Relaxed surfaces of Co3Ni3P2Ge (P-62m)

Miller indices refer to the conventional cell with roughly a = 5.8 Å, c = 3.3 Å. A slab's termination, or an adsorbate's site, needn't be the most stable one. Unless it was free, the lattice is the bulk crystal's, which may come from another functional.

A (11-21) slab (15 Co, 5 Ge, 15 Ni and 10 P atoms), relaxed in LDA with the first 15 atoms held:
45
Lattice="6.646 0 0 -0.7407 6.6046 0 0 0 23.8487" pbc="T T F"
Ni 3.584 0.984 10.083
Ni 0.579 3.672 10.083
P 5.905 1.649 10.286
P 0.981 6.052 10.286
Ge 4.304 4.814 11.378
Co 2.774 3.102 11.474
Ni 1.122 1.255 11.785
Co 5.236 0.444 11.877
Co -0.142 5.253 11.877
Ni 5.306 2.91 12.267
Ni 2.3 5.597 12.267
P 3.443 1.373 12.47
P 0.981 3.575 12.47
Ge 0.12 0.134 13.562
Co 4.495 5.027 13.658
Ge 0.811 0.907 6.904
Co 5.227 5.846 7.208
Co 2.964 1.406 7.54
Co 1.067 3.102 7.54
Ni 3.599 4.026 7.551
P 5.853 3.982 7.946
P 3.305 6.261 7.946
Ni 5.446 1.58 8.057
Ni 0.963 5.589 8.057
Ge 2.579 2.885 9.22
Co 1.053 1.178 9.258
Ni 5.323 5.953 9.622
Co 4.804 3.338 9.688
Co 2.782 5.146 9.688
Ni 2.816 3.15 13.995
Co 2.308 0.608 14.078
Co 0.347 2.361 14.078
Ni 4.76 0.984 14.385
Ni 0.447 4.84 14.385
P 5.128 3.282 14.603
P 2.69 5.462 14.603
Co 0.294 0.329 15.879
Ge 1.808 2.022 15.975
Co 3.997 2.56 16.224
Co 2.098 4.258 16.224
Ni 4.513 5.048 16.233
Ni 3.031 0.065 16.414
Ni -0.273 3.02 16.414
P 5.053 0.782 16.66
P 0.214 5.109 16.66

A (20-21) slab (36 Co, 12 Ge, 36 Ni and 24 P atoms), relaxed in LDA:
108
Lattice="5.7209 0 0 0 16.7704 0 0 0 26.0114" pbc="T T F"
P 2.965 14.732 7.482
Co 1.389 16.129 7.71
P 2.962 3.58 7.791
Ni 3.843 5.614 7.832
P 0.078 6.738 7.805
P 0.11 11.816 7.828
Ge 5.5 1.134 7.896
Co 5.041 3.387 7.913
Ge 2.625 9.523 7.92
Co 2.196 11.767 7.888
Ni 0.911 13.845 7.869
Co 2.098 7.35 8.049
Co 4.806 15.683 8.175
Ni 1.454 5.047 8.45
Ni 4.319 13.332 8.441
Ni 0.278 8.856 8.531
Ni 3.197 0.588 8.63
Co 1.499 2.51 8.882
Co 4.314 10.859 8.891
Co 2.367 14.821 9.624
P 2.958 6.346 9.699
Ni 3.809 8.472 9.732
P 0.171 14.741 9.726
Ni 1.001 0.157 9.849
Co 5.115 6.283 9.782
Ge 0.032 4.041 9.963
Ge 2.841 12.462 9.96
Co 4.916 1.908 10.076
Ni 3.387 3.947 10.052
Co 2.029 10.298 10.062
Ni 0.478 12.27 10.092
P 5.65 10.023 10.33
P 2.82 1.741 10.399
Ni 1.478 7.907 10.462
Ni 4.372 16.301 10.518
Co 1.584 5.402 11.029
Co 4.448 13.802 11.004
Ni 3.96 11.279 11.644
Ni 1.121 2.889 11.655
P 2.845 9.229 11.707
P 5.718 0.856 11.766
Ge 0.029 6.836 11.917
Ni 3.416 6.854 11.911
Ge 2.882 15.224 11.913
Co 2.086 0.631 12.017
Co 4.949 4.67 12.047
Co 4.92 9.002 11.992
Co 2.067 13.069 12.035
Ni 0.559 15.211 11.955
Ni 3.979 2.367 12.381
P 2.873 4.453 12.367
Ni 1.073 10.759 12.357
P 5.704 12.839 12.376
Co 1.545 8.194 12.989
Co 4.405 16.565 13.022
P 0.012 3.536 13.644
Ni 1.119 5.621 13.631
P 2.843 11.92 13.635
Ni 3.934 14 13.655
Co 2.089 3.319 13.964
Co 4.946 7.358 13.995
Co 4.927 11.69 13.976
Co 2.06 15.757 14.02
Ni 0.556 1.134 14.1
Ge 2.889 1.152 14.094
Ge 0.021 9.535 14.099
Ni 3.419 9.548 14.057
P 2.857 7.132 14.245
P 5.706 15.53 14.304
Ni 3.981 5.1 14.356
Ni 1.1 13.48 14.368
Co 4.445 2.586 14.982
Co 1.588 10.956 15.008
Ni 4.338 0.082 15.549
Ni 1.512 8.458 15.494
P 5.68 6.247 15.612
P 2.789 14.736 15.681
Co 2.056 6.081 15.935
Ni 3.338 12.489 15.92
Co 4.89 14.461 15.949
Ge 2.892 3.947 16.049
Ni 0.526 4.042 15.959
Ge 5.702 12.297 16.052
Co 2.255 1.706 16.229
Ni 3.861 7.832 16.162
P 0.097 1.642 16.312
P 3.031 10.018 16.285
Ni 0.949 16.287 16.279
Co 5.228 9.938 16.387
Co 4.36 5.479 17.13
Co 1.454 13.9 17.12
Ni 0.337 7.4 17.381
Ni 3.138 15.903 17.48
Ni 4.314 2.941 17.562
Ni 1.458 11.427 17.571
Co 1.945 9.076 17.836
Co 4.958 0.639 17.963
Co 2.18 4.601 18.099
Ge 2.64 6.854 18.116
Ni 3.772 10.914 18.142
Co 5.057 12.992 18.123
Ge 5.485 15.236 18.092
P 2.938 1.25 18.207
Ni 0.982 2.374 18.18
P 0.102 4.409 18.221
P 2.97 12.943 18.183
Co 4.25 8.629 18.302
P 0.105 10.026 18.529

A (30-32) slab (27 Co, 9 Ge, 27 Ni and 18 P atoms), relaxed in LDA:
81
Lattice="5.7209 0 0 0 14.183 0 0 0 23.9942" pbc="T T F"
Ge 0.064 3.792 6.995
Co 5.068 1.676 7.332
P 3.03 1.329 7.392
Ni 3.453 3.623 7.368
P 2.982 5.93 7.375
Co 5.058 5.988 7.442
Ni 4.083 13.554 7.371
P 5.67 8.467 7.48
Ni 3.587 8.047 7.582
Co 4.831 10.289 8.188
Ge 2.863 11.722 8.211
Ni 1.441 7.215 8.289
Co 1.616 9.694 8.298
Co 1.54 4.784 8.385
P 0.038 0.039 8.53
Ni 1.412 2.296 8.49
Ni 0.583 11.98 8.615
Co 2.103 14.049 8.696
Co 5.028 3.731 9.277
Ni 4.063 1.453 9.483
P 2.899 3.638 9.588
Ge 5.688 5.969 9.616
Co 5.006 8.295 9.646
P 2.81 8.432 9.61
Ni 3.376 5.909 9.691
Co 4.354 12.946 9.694
Ni 3.656 10.361 10.126
Ni 1.121 9.906 10.647
Co 2.081 12.183 10.578
Ni 0.495 0.104 10.809
P 0.003 2.473 10.801
Co 1.485 7.262 10.79
Ge 2.843 0.095 10.881
P 0.003 11.898 10.853
Co 2.074 2.265 10.979
Ni 1.064 4.563 11.092
Ni 4.028 4.006 11.628
Co 4.895 6.35 11.715
P 2.783 6.059 11.899
Co 4.394 1.379 11.997
Ni 3.317 8.47 11.997
Ge 5.634 8.47 11.997
P 2.783 10.882 12.095
Co 4.895 10.591 12.279
Ni 4.028 12.934 12.366
Ni 1.064 12.377 12.902
Co 2.074 0.493 13.015
Ge 2.843 2.662 13.113
P 0.003 5.042 13.142
P 0.003 0.285 13.193
Ni 0.495 2.653 13.185
Co 1.485 9.678 13.204
Ni 1.121 7.035 13.347
Co 2.081 4.758 13.416
Ni 3.656 6.58 13.868
Co 4.354 3.995 14.3
Co 5.006 8.645 14.349
Ni 3.376 11.032 14.303
P 2.81 8.509 14.385
Ge 5.688 10.972 14.378
P 2.899 13.303 14.406
Ni 4.063 1.304 14.512
Co 5.028 13.209 14.717
Co 2.103 2.892 15.298
Ni 0.583 4.961 15.38
Ni 1.412 0.462 15.504
P 0.038 2.718 15.465
Co 1.54 12.157 15.61
Co 1.616 7.247 15.697
Ni 1.441 9.725 15.705
Ge 2.863 5.219 15.783
Co 4.831 6.652 15.806
Ni 3.587 8.893 16.412
P 5.67 8.474 16.514
P 3.03 1.429 16.602
Ni 4.083 3.387 16.623
P 2.982 11.011 16.619
Co 5.058 10.952 16.552
Ni 3.453 13.317 16.626
Co 5.068 1.082 16.663
Ge 0.064 13.149 17
